Relaxed surfaces of Ag2Te2S (C2/m)

Miller indices refer to the conventional cell with roughly a = 17.6 Å, b = 4.3 Å, c = 7.3 Å, beta = 91.0°. A slab's termination, or an adsorbate's site, needn't be the most stable one. Unless it was free, the lattice is the bulk crystal's, which may come from another functional.

A (510) slab (24 Ag, 12 S and 24 Te atoms), relaxed in r2SCAN+rVV10:
60
Lattice="7.1857 0 0 -0.1234 13.7737 0 0 0 29.9457" pbc="T T F"
Te 2.843 0.326 7.218
S 6.457 10.748 7.416
Ag 1.165 12.07 8.031
Ag 5.463 12.853 7.964
Te 2.79 6.996 8.208
S 0.488 3.502 8.293
Te 5.539 6.849 8.373
Ag 0.517 0.968 8.705
Te 4.694 1.388 8.997
Ag 5.575 4.251 9.448
Te 2.263 4.484 9.51
Ag 5.834 10.614 9.766
S 6.228 8.1 10.331
Te 2.311 10.851 10.255
Ag 1.626 8.177 10.453
S 0.198 0.535 11.255
Ag 4.813 0.858 11.807
Te 4.427 11.744 11.817
Ag 0.277 11.819 11.805
Te 4.916 3.751 12.054
Te 2.01 1.578 12.435
Ag 2.106 4.447 12.531
Ag 5.815 7.06 12.531
Te 2.234 7.267 12.987
S 6.798 4.839 13.148
S 0.016 10.872 14.126
Te 4.339 8.424 14.386
Ag 0.214 8.372 14.464
Te 4.87 0.388 14.631
Ag 4.651 11.293 14.701
Ag 2.041 1.032 15.244
Te 1.823 11.938 15.315
Ag 6.478 3.954 15.482
Te 2.354 3.902 15.56
S 6.676 1.454 15.82
S 7.08 7.486 16.798
Te 4.459 5.059 16.959
Ag 0.877 5.266 17.414
Ag 4.586 7.879 17.414
Te 4.682 10.748 17.51
Te 1.776 8.575 17.891
Ag 6.415 0.507 18.14
Te 2.265 0.582 18.129
Ag 1.879 11.468 18.139
S 6.494 11.791 18.691
Ag 5.066 4.149 19.493
S 0.464 4.226 19.615
Te 4.381 1.474 19.691
Ag 0.858 1.711 20.18
Te 4.429 7.842 20.436
Ag 1.117 8.075 20.498
Te 1.998 10.938 20.949
Ag 6.175 11.357 21.241
Te 1.153 5.477 21.572
Te 3.902 5.33 21.738
S 6.205 8.823 21.652
Ag 5.527 0.256 21.915
Ag 1.106 13.247 21.981
S 0.236 1.578 22.53
Te 3.85 12 22.728

A (312) slab (20 Ag, 10 S and 20 Te atoms), relaxed in r2SCAN+rVV10 with the first 18 atoms held:
50
Lattice="10.8272 0 0 -4.9405 9.9865 0 0 0 26.8373" pbc="T T F"
Ag -0.15 9.67 11.121
Ag -0.316 5.509 11.305
Te 7.698 6.009 11.63
S 3.937 9.109 12.147
S 2.568 0.006 12.217
Te -1.192 3.107 12.734
Ag 6.821 3.606 13.059
Ag 1.715 9.432 13.243
Te 3.983 4.174 13.293
Te 0.012 7.329 13.544
Ag 2.28 2.071 13.594
Ag -2.827 7.897 13.778
Te 5.187 8.397 14.103
S 6.366 1.511 14.621
S 0.057 2.394 14.69
Te 7.124 5.494 15.208
Ag 4.31 5.994 15.533
Ag 4.144 1.833 15.717
S -1.773 4.99 7.415
Te -1.64 7.646 7.722
Te 4.2 9.546 8.244
Ag 6.919 4.19 8.319
Te 5.296 2.064 8.415
Ag 6.689 8.272 8.749
Te -0.425 3.802 9.008
Ag 1.817 8.664 8.993
S -0.242 7.585 9.644
Ag 2.981 2.82 9.698
S 6.126 6.056 9.83
Te 1.352 0.623 10.199
Ag 3.983 7.404 10.221
Ag 9.448 1.253 10.526
Te 6.604 1.714 10.854
Te 2.564 5.131 11.099
Te 1.43 6.373 15.738
Te -2.61 9.789 15.983
Ag 10.314 0.264 16.311
Te 7.582 0.894 16.638
Ag 0.012 4.099 16.616
S -2.131 5.448 17.007
Ag 1.013 8.684 17.139
S 4.236 3.918 17.193
Ag 2.178 2.839 17.845
Te 4.42 7.701 17.829
Ag 8.133 3.231 18.088
Te -1.302 9.439 18.422
Ag -2.925 7.314 18.518
Te -0.206 1.958 18.593
Te 5.635 3.858 19.115
S 5.767 6.514 19.422

A (312) slab (32 Ag, 16 S and 32 Te atoms), relaxed in r2SCAN+rVV10 with the first 18 atoms held:
80
Lattice="10.8272 0 0 -4.9405 9.9865 0 0 0 34.2579" pbc="T T F"
Te 7.124 5.494 15.208
Ag 4.31 5.994 15.533
Ag 4.144 1.833 15.717
Te 1.472 6.562 15.767
Te -2.5 9.717 16.018
Ag -0.232 4.459 16.068
Ag 10.43 0.298 16.252
Te 7.616 0.798 16.577
S 3.855 3.898 17.094
S 8.373 4.782 17.164
Te 4.613 7.882 17.681
Ag 1.799 8.382 18.006
Ag 1.633 4.221 18.19
Te -1.04 8.95 18.24
Te -0.07 2.118 18.491
Ag -2.743 6.847 18.541
Ag 7.918 2.686 18.725
Te 5.105 3.186 19.05
S -1.899 4.93 7.536
Te -1.689 7.539 7.764
Te 4.194 9.465 8.267
Te 5.336 1.818 8.367
Ag 6.813 4.073 8.54
Ag 6.649 8.156 8.814
Te -0.366 3.778 8.978
Ag 1.771 8.62 9.018
Ag 3.079 2.685 9.667
S -0.322 7.601 9.718
S 6.11 5.986 10.004
Te 1.347 0.558 10.214
Ag 3.957 7.385 10.228
Ag 9.487 1.165 10.513
Ag -0.299 9.955 10.8
Te 6.743 1.772 10.877
Te 2.605 5.044 10.991
Ag -0.216 5.399 11.319
Te 7.737 5.894 11.753
S 3.984 9.013 12.22
S 2.609 0.176 12.273
Te -1.108 2.996 12.703
Ag 1.585 9.51 12.855
Ag 6.938 3.522 13.206
Te 4.079 4.284 13.224
Te 0.047 7.332 13.495
Ag 2.307 2.274 13.606
Ag -2.758 7.976 13.735
Te 5.23 8.35 14.135
S 6.352 1.422 14.605
S 0.082 2.365 14.725
S 1.319 6.315 19.533
S 5.877 7.258 19.653
Te 6.998 0.33 20.123
Ag 4.159 0.704 20.523
Ag -0.906 6.406 20.652
Te 1.354 1.348 20.763
Te 8.15 4.397 21.034
Ag 5.29 5.159 21.052
Ag 5.703 9.156 21.403
Te 2.509 5.684 21.555
S -1.208 8.505 21.985
S 3.304 9.654 22.038
Te 4.491 2.786 22.505
Ag 1.617 3.281 22.939
Te -1.204 3.636 23.267
Te 5.485 6.909 23.381
Ag -3.241 8.712 23.458
Ag 2.741 7.516 23.745
Ag 8.271 1.296 24.03
Te 0.054 8.122 24.044
S 6.118 2.694 24.254
S 1.724 1.08 24.54
Ag -1.677 5.995 24.591
Ag 10.457 0.06 25.24
Te 1.767 4.902 25.28
Ag 5.579 0.525 25.444
Ag 5.416 4.607 25.718
Te 6.893 6.862 25.891
Te 3.094 9.202 25.991
Te 3.09 1.141 26.494
S 3.3 3.751 26.722

A (10-1) slab (24 Ag, 12 S and 24 Te atoms), relaxed in r2SCAN+rVV10:
60
Lattice="4.2574 0 0 0 18.8113 0 0 0 32.351" pbc="T T F"
Te 0 15.605 6.711
S 0 8.199 7.102
S 0 13.358 7.547
Te 0 2.764 7.668
Ag 2.129 16.892 7.933
Ag 2.129 9.045 8.022
Ag 2.129 4.423 8.308
Te 0 18.747 8.335
Te 0 6.242 8.496
Ag 2.129 13.359 8.849
Te 2.129 10.598 10.265
Ag 0 1.777 10.447
S 2.129 16.529 10.58
Ag 0 12.317 11.009
Ag 0 17.827 11.131
Te 2.129 4.636 11.22
Ag 0 6.471 11.541
Te 2.129 14.286 11.474
S 2.129 2.277 11.778
Te 2.129 8.287 11.843
Te 0 18.677 13.736
Te 0 12.401 13.921
Ag 2.129 1.78 14.348
S 0 5.97 14.26
Ag 2.129 9.439 14.305
Ag 2.129 14.174 14.512
Te 0 16.113 14.78
Te 0 3.705 15.117
Ag 2.129 6.744 15.244
S 0 10.339 15.2
Ag 0 17.497 17.107
Te 2.129 1.725 17.234
S 2.129 13.902 17.151
Te 2.129 8.128 17.571
Ag 0 10.067 17.839
Ag 0 3.649 18.003
Ag 0 14.803 18.046
S 2.129 18.271 18.091
Te 2.129 11.84 18.43
Te 2.129 5.564 18.615
Te 0 15.954 20.508
S 0 3.153 20.573
Ag 2.129 17.77 20.81
Te 0 9.955 20.877
Te 0 0.794 21.131
Ag 2.129 6.414 21.22
Ag 2.129 11.924 21.342
S 0 7.713 21.771
Ag 2.129 3.653 21.904
Te 0 13.643 22.086
Ag 0 10.882 23.502
Te 2.129 17.999 23.855
Ag 0 1.006 24.043
Te 2.129 5.494 24.016
Ag 0 15.196 24.329
Ag 0 7.35 24.418
Te 2.129 2.665 24.683
S 2.129 10.883 24.804
S 2.129 16.042 25.249
Te 2.129 8.637 25.64

A (40-3) slab (20 Ag, 10 S and 20 Te atoms), relaxed in r2SCAN+rVV10 with the first 20 atoms held:
50
Lattice="4.2574 0 0 2.1287 29.7304 0 0 0 25.2893" pbc="T T F"
S 2.129 16.491 10.709
Ag 4.257 12.479 10.783
Te 2.129 8.048 11.012
Ag 4.257 20.1 11.426
Te 2.129 14.233 11.599
Te 2.129 23.152 11.578
Ag 4.257 17.284 11.75
Te 2.129 29.336 12.164
Ag 4.257 24.906 12.393
S 2.129 20.893 12.468
S 4.257 5.453 12.822
Ag 2.129 1.441 12.896
Te 2.129 26.741 13.125
Ag 2.129 9.062 13.539
Te 4.257 3.195 13.712
Te 4.257 12.114 13.691
Ag 2.129 6.246 13.863
Te 4.257 18.298 14.277
Ag 2.129 13.868 14.506
S 4.257 9.855 14.581
Te 4.257 16.236 6.964
S 4.257 13.93 7.587
Te 4.257 21.959 7.778
Ag 2.129 17.52 8.217
S 4.257 27.57 8.566
Ag 2.129 23.471 8.733
Ag 2.129 13.571 8.84
Te 4.257 19.347 8.779
Te 2.129 4.856 9.113
Te 4.257 25.266 9.288
Ag 2.129 28.276 9.637
Ag 4.257 1.498 9.973
Te 2.129 10.733 10.134
S 2.129 2.68 10.168
Ag 4.257 6.217 10.315
Ag 2.129 20.129 14.975
S 4.257 23.666 15.121
Te 4.257 15.614 15.155
Ag 2.129 24.848 15.317
Ag 2.129 27.801 15.652
Te 2.129 1.08 16.001
Te 4.257 21.491 16.177
Ag 4.257 12.775 16.449
Te 2.129 7 16.51
Ag 4.257 2.876 16.557
S 4.257 28.507 16.724
Ag 4.257 8.826 17.072
Te 2.129 4.388 17.511
S 2.129 12.417 17.702
Te 2.129 10.11 18.326

A (711) slab (24 Ag, 12 S and 24 Te atoms), relaxed in r2SCAN+rVV10 with the first 22 atoms held:
60
Lattice="8.3522 0 0 -0.8627 15.569 0 0 0 28.2802" pbc="T T F"
Te 2.79 2.01 12.111
Te 6.329 14.389 12.055
Ag 4.063 4.535 12.77
Te 1.709 6.278 12.853
Ag 1.264 12.638 12.945
S 6.3 3.143 13.079
S 0.649 10.225 13.145
Ag 5.684 0.729 13.279
Te 5.24 7.09 13.37
Ag 2.886 8.832 13.453
Te 4.159 11.358 14.112
Te -0.243 14.548 14.168
Ag 1.893 1.505 14.827
Te 7.891 3.247 14.91
Ag 7.446 9.608 15.001
S 4.13 0.112 15.135
S 6.831 7.194 15.201
Ag 2.652 13.268 15.336
Te 3.07 4.059 15.427
Ag 0.715 5.802 15.51
Te 1.988 8.327 16.169
Te 5.939 11.517 16.225
Te 3.387 14.826 7.415
Te 3.018 4.243 8.206
S 2.78 8.711 8.618
Te 1.575 13.17 9.046
S 5.067 15.445 8.992
Ag 1.92 6.486 9.232
Ag 1.231 10.389 9.414
Ag 5.618 2.184 9.721
Te 1.19 2.126 9.884
Te 5.001 4.788 9.997
Ag -0.192 14.977 10.138
Te 4.163 9.142 10.587
Ag 4.275 0.02 11.003
Ag 7.669 3.707 11.037
S 0.141 6.121 10.963
Ag 6.545 7.666 10.998
S 2.92 13.091 11.052
Te 7.561 10.268 11.159
Ag 5.2 11.791 11.514
Ag 7.068 14.115 16.766
Te 5.57 0.069 17.121
Ag 5.462 6.63 17.243
S 0.996 12.815 17.228
Ag 6.586 2.671 17.283
S 4.637 4.216 17.317
Ag 0.504 10.317 17.278
Te 0.615 1.195 17.693
Ag 4.108 10.929 18.142
Te -0.222 5.549 18.284
Te 3.589 8.211 18.396
Ag 7.513 8.153 18.559
Ag 2.685 15.517 18.866
Ag 2.858 3.851 19.048
Te 2.341 12.736 19.234
S 7.201 10.461 19.289
S 1.999 1.626 19.662
Te 1.761 6.094 20.074
Te 0.529 11.08 20.866

A (711) slab (36 Ag, 18 S and 36 Te atoms), relaxed in r2SCAN+rVV10 with the first 22 atoms held:
90
Lattice="8.3522 0 0 -0.8627 15.569 0 0 0 34.4504" pbc="T T F"
S 4.13 0.112 15.135
S 6.831 7.194 15.201
Ag 2.652 13.268 15.336
Te 3.07 4.059 15.427
Ag 0.715 5.802 15.51
Te 1.988 8.327 16.169
Te 5.939 11.517 16.225
Ag 7.212 14.043 16.884
Te 5.721 0.216 16.967
Ag 5.276 6.577 17.058
S 1.097 12.65 17.192
S 4.661 4.163 17.258
Ag 0.481 10.237 17.392
Te 0.9 1.029 17.484
Ag 6.898 2.771 17.567
Te -0.182 5.297 18.226
Te 3.769 8.486 18.282
Ag 5.042 11.012 18.94
Te 2.688 12.754 19.023
Ag 3.106 3.546 19.115
S 7.279 9.62 19.249
S 2.49 1.132 19.315
Te 3.412 14.958 7.421
Te 2.991 4.316 8.205
S 2.739 8.788 8.633
S 5.132 15.541 8.97
Te 1.639 13.29 9.065
Ag 1.877 6.562 9.197
Ag 1.242 10.527 9.418
Ag 5.624 2.274 9.667
Te 1.211 2.17 9.851
Te 4.997 4.866 9.973
Ag -0.174 15.021 10.19
Te 4.117 9.232 10.602
Ag 7.684 3.771 10.948
S 0.051 6.207 10.877
S 3.057 13.171 11.026
Ag 4.49 0.088 11.099
Ag 6.478 7.753 11.115
Te 7.565 10.351 11.168
Ag 5.28 11.875 11.717
Te 2.827 1.999 12.061
Te 6.346 14.505 12.119
Ag 4.047 4.59 12.714
Te 1.611 6.259 12.765
Ag 1.413 12.772 12.852
S 6.38 3.286 13.054
Ag 2.713 8.835 13.101
S 0.638 10.383 13.147
Ag 5.785 0.912 13.457
Te 5.127 7.156 13.458
Te 4.07 11.251 14.184
Te -0.17 14.538 14.203
Ag 1.913 1.498 14.827
Te 7.95 3.266 14.902
Ag 7.458 9.605 14.98
Ag 6.652 7.209 19.47
Te 6.159 13.547 19.548
Ag 3.844 15.315 19.624
Te 5.927 2.275 20.247
Te 1.688 5.563 20.266
Ag 0.835 0.332 20.993
Te 0.631 9.657 20.993
S 5.12 6.43 21.303
Ag 3.045 7.978 21.349
S -0.622 13.527 21.396
Ag 4.345 4.042 21.598
Te 4.146 10.554 21.686
Ag 1.711 12.223 21.737
Te 7.764 2.309 22.332
Te 2.93 14.814 22.39
Ag 0.477 4.938 22.733
Te 6.545 6.463 23.282
Ag 7.632 9.06 23.336
Ag 2.131 1.157 23.352
S 2.701 3.642 23.425
Ag 6.425 13.043 23.502
S 5.707 10.607 23.573
Te 1.641 7.582 23.848
Ag 5.931 1.793 24.261
Te 0.761 11.947 24.477
Te 4.546 14.643 24.6
Ag 0.133 14.54 24.783
Ag 4.515 6.287 25.032
Ag 3.881 10.252 25.254
Te 4.118 3.523 25.385
S 0.626 1.273 25.481
S 3.018 8.026 25.818
Te 2.766 12.497 26.245
Te 2.345 1.855 27.029

A (201) slab (24 Ag, 12 S and 24 Te atoms), relaxed in r2SCAN+rVV10 with the first 24 atoms held:
60
Lattice="8.5149 0 0 2.1287 11.3952 0 0 0 30.9385" pbc="T T F"
Ag 4.257 1.535 12.713
Ag 8.515 1.535 12.713
Ag 2.129 5.506 12.82
Ag 6.386 5.506 12.82
Te 2.129 0.168 14.14
Te 6.386 0.168 14.14
Te 4.257 4.093 14.141
Te 8.515 4.093 14.141
Ag 4.257 8.841 14.133
Ag 8.515 8.841 14.133
S 2.129 7.578 14.477
S 6.386 7.578 14.477
S 4.257 4.072 16.569
S 8.515 4.072 16.569
Te 2.129 0.086 16.906
Te 6.386 0.086 16.906
Ag 2.129 2.809 16.913
Ag 6.386 2.809 16.913
Te 2.129 7.557 16.905
Te 6.386 7.557 16.905
Ag 4.257 6.144 18.226
Ag 8.515 6.144 18.226
Ag 2.129 10.115 18.333
Ag 6.386 10.115 18.333
Ag 2.501 0.843 8.499
Ag 6.051 0.907 8.511
Te 2.127 11.055 8.549
Ag 2.074 8.332 8.57
Te 6.435 10.32 8.631
Te 8.273 6.993 8.657
Te 4.506 7.193 8.684
Ag 8.504 4.315 8.769
Ag 4.169 4.568 8.792
S 2.15 3.205 8.902
S 6.281 3.268 8.926
S 6.421 10.668 11.05
S 2.144 10.918 10.988
Te 2.143 2.969 11.377
Te 6.367 2.973 11.378
Te 4.271 6.9 11.426
Te 8.509 6.86 11.404
Ag 8.634 9.58 11.444
Ag 4.195 9.636 11.468
Ag 2.156 1.971 19.622
Ag 6.393 2.056 19.586
Te 2.076 4.695 19.661
Te 6.453 4.767 19.692
Te 4.272 8.626 19.684
Te 8.54 8.71 19.666
S 4.301 0.793 20.003
S 8.5 0.78 20.004
S 4.311 8.339 22.133
S 8.666 8.96 22.061
Ag 2.025 7.327 22.222
Ag 6.657 7.493 22.195
Te 1.544 4.676 22.329
Te 7.019 4.804 22.348
Te 8.297 0.588 22.37
Te 4.424 0.858 22.404
Ag 4.32 10.795 22.518

A (11-1) slab (12 Ag, 6 S and 12 Te atoms), relaxed in r2SCAN+rVV10 with the first 14 atoms held:
30
Lattice="8.3522 0 0 -1.1912 8.9195 0 0 0 25.0533" pbc="T T F"
Ag 4.297 8.422 10.673
Ag -0.264 6.694 10.79
Ag 3.084 3.678 10.899
Ag 6.876 1.95 11.016
Te 0.031 0.084 12.305
S 5.321 3.425 12.303
Te 2.091 5.945 12.365
Te 6.912 5.154 12.915
Te 1.811 2.094 12.975
S 3.682 7.674 12.977
Ag 3.318 0.228 14.263
Ag 5.919 7.42 14.38
Ag 0.914 4.404 14.49
Ag 4.706 2.677 14.607
S -0.205 2.459 7.488
Ag 5.807 2.446 8.223
Ag 7.661 0.263 8.536
Te 0.883 8.215 8.534
Te 4.533 5.027 8.606
Ag 2.037 5.857 9.298
S 5.889 6.908 9.422
Te 3.75 1.271 9.527
Te 0.244 3.678 9.573
S 3.185 4.237 15.806
Te 6.163 0.796 15.913
Ag 1.526 1.277 16.107
Te -0.157 6.561 16.056
Te 7.826 2.903 16.54
Te 4.514 6.078 16.453
S 1.599 8.124 16.517

A (100) slab (16 Ag, 8 S and 16 Te atoms), relaxed in r2SCAN+rVV10:
40
Lattice="7.1857 0 0 0 8.5149 0 0 0 31.0005" pbc="T T F"
Te 5.158 4.877 7.058
Te 5.157 7.896 7.066
S 6.945 4.425 8.58
S 6.934 8.344 8.599
Ag 3.187 4.394 8.812
Ag 3.175 8.37 8.809
Ag 6.333 2.135 9.564
Te 2.407 2.127 10.077
Ag 6.453 6.374 10.172
Te 2.288 6.381 10.477
Te 4.623 2.134 11.816
Ag 0.557 2.152 12.061
Te 4.536 6.365 12.11
Ag 0.584 6.367 12.689
S 0.106 0.135 13.497
S 0.045 4.114 13.52
Ag 4.684 0.066 13.898
Ag 4.537 4.164 13.939
Te 2.017 0.048 15.01
Te 1.91 4.214 15.083
Te 4.771 2.07 15.94
Te 4.877 6.419 15.866
Ag 2.251 6.468 17.01
Ag 2.104 2.052 17.052
S 6.743 6.518 17.43
S 6.682 1.982 17.452
Ag 6.204 4.266 18.261
Te 2.252 4.267 18.839
Ag 6.231 8.48 18.889
Te 2.165 8.498 19.134
Te 4.499 4.251 20.472
Ag 0.335 4.259 20.778
Te 4.381 8.506 20.872
Ag 0.455 8.498 21.385
Ag 3.613 2.262 22.14
Ag 3.601 6.239 22.137
S 7.039 2.288 22.35
S 7.028 6.207 22.37
Te 1.631 2.737 23.883
Te 1.63 5.755 23.892
